Relaxed structures: PbZrO3/PbHfO3 on NdScO3(001)

Each layer is strained to the substrate's lattice, and an alloy is one ordered cell. In a superlattice, the layers' middles were held while the interfaces relaxed.

A superlattice of the two layers (Hf11O72Pb24Zr13), relaxed in r2SCAN:
120
Lattice="5.683 0 0 0 5.683 0 0 -0.1365 50.7197" pbc="T T T"
O 3.956 1.116 0.143
O 4.568 3.971 0.164
O 0.227 0.03 2.098
Pb 2.783 0.024 2.105
Pb 0.053 2.815 2.116
O 2.606 2.774 2.112
O 4.557 1.69 4.102
O 3.97 4.527 4.075
Hf 2.838 2.817 4.209
Hf 0.002 5.657 4.203
O 1.72 1.094 4.344
O 1.117 3.935 4.31
O 3.044 2.824 6.31
Pb 5.625 2.811 6.308
Pb 2.902 5.635 6.313
O 5.479 5.627 6.307
O 1.12 1.672 8.3
O 1.722 4.513 8.3
Hf 2.841 2.792 8.41
Hf 0 5.633 8.41
O 3.961 1.071 8.521
O 4.563 3.912 8.521
Pb 0.06 2.779 10.513
O 2.637 2.779 10.513
O 0.205 5.621 10.513
Pb 2.781 5.621 10.513
O 4.563 1.647 12.505
O 3.961 4.488 12.505
Hf 2.841 2.767 12.615
Hf 0 5.609 12.615
O 1.722 1.046 12.726
O 1.12 3.887 12.726
O 3.046 2.755 14.718
Pb 5.623 2.755 14.718
Pb 2.902 5.596 14.718
O 5.478 5.596 14.718
O 1.125 1.621 16.738
O 1.725 4.467 16.684
Hf 2.844 2.745 16.819
Hf 0.002 5.586 16.819
O 3.969 1.028 16.947
O 4.572 3.858 16.907
Pb 0.058 2.774 18.908
O 2.642 2.826 18.92
O 0.197 5.481 18.921
Pb 2.786 5.54 18.931
O 4.551 1.595 20.856
Hf 2.841 2.725 21.023
O 3.957 4.446 20.952
Hf 5.678 5.565 21.022
O 1.714 1.007 21.09
O 1.13 3.857 21.184
O 5.448 -0.025 23.124
O 3.064 2.605 23.125
Pb 5.618 2.666 23.134
Pb 2.895 5.598 23.103
O 1.086 1.601 25.119
O 1.732 4.432 25.057
Zr 0 5.527 25.249
Zr 2.824 2.689 25.25
O 3.938 0.957 25.439
O 4.576 3.795 25.371
Pb 0.032 2.602 27.363
O 2.54 2.772 27.373
Pb 2.792 5.441 27.368
O 0.288 5.562 27.371
O 3.946 0.974 29.285
O 4.566 3.814 29.301
Zr 2.841 2.705 29.5
Zr 5.671 5.544 29.499
O 1.108 1.586 29.686
O 1.718 4.426 29.713
Pb 2.862 -0.037 31.617
O 3.155 2.655 31.619
Pb 5.657 2.803 31.612
O 5.364 5.505 31.619
O 1.117 1.586 33.521
O 1.724 4.428 33.521
Zr 2.841 2.705 33.74
Zr 0 5.547 33.74
O 3.959 0.982 33.96
O 4.566 3.824 33.96
O 0.322 -0.09 35.863
Pb 0.024 2.602 35.863
O 2.519 2.751 35.863
Pb 2.818 5.444 35.863
O 3.959 0.982 37.766
O 4.566 3.824 37.766
Zr 2.841 2.705 37.985
Zr 0 5.547 37.985
O 1.117 1.586 38.205
O 1.724 4.428 38.205
Pb 2.865 -0.034 40.108
O 3.164 2.659 40.108
Pb 5.659 2.808 40.108
O 5.361 5.5 40.108
O 1.117 1.587 42.013
O 1.724 4.429 42.015
Zr 2.843 2.707 42.228
Zr 5.681 5.549 42.229
O 3.957 0.982 42.445
O 4.567 3.824 42.445
O 0.311 -0.089 44.354
Pb 0.025 2.609 44.355
O 2.529 2.745 44.351
Pb 2.815 5.454 44.357
O 3.952 0.976 46.282
O 4.569 3.82 46.271
Zr 2.835 2.707 46.47
Zr 0.003 5.547 46.476
O 1.11 1.593 46.68
O 1.729 4.435 46.674
Pb 2.876 -0.027 48.607
O 3.135 2.664 48.593
Pb 5.642 2.809 48.606
O 5.394 5.493 48.606
O 1.111 1.588 50.541
O 1.715 4.44 50.568
Hf 5.672 -0.123 50.711
Zr 2.846 2.723 50.712
